Relaxed surfaces of SbTh2NO (P3m1)

Miller indices refer to the conventional cell with roughly a = 4.1 Å, c = 7.4 Å. A slab's termination, or an adsorbate's site, needn't be the most stable one. Unless it was free, the lattice is the bulk crystal's, which may come from another functional.

A (01-11) slab (5 N, 5 O, 5 Sb and 10 Th atoms), relaxed in r2SCAN+rVV10 with the first 8 atoms held:
25
Lattice="4.0976 0 0 -2.0488 8.1782 0 0 0 30.2154" pbc="T T F"
O 2.049 5.047 12.814
N 2.049 7.612 14.204
Th 2.049 0.567 14.971
Sb 0 3.077 15.076
Th 2.049 5.528 15.208
O 0 6.587 16.011
N 2.049 0.974 17.402
Th 0 2.107 18.168
N 2.049 4.564 8.209
Sb 0 0.02 8.388
Th 0 5.617 8.628
Th 2.049 2.471 8.933
O 0 3.44 9.753
N 0 6.089 11.007
Th 2.049 7.2 11.726
Sb 2.049 1.522 11.911
Th 0 3.992 12.025
Sb 2.049 4.639 18.272
Th 0 7.086 18.437
O 2.049 8.15 19.294
N 0 2.581 20.52
Th 2.049 3.661 21.209
Th 0 0.518 21.596
Sb 0 6.163 21.723
O 2.049 1.551 22.164
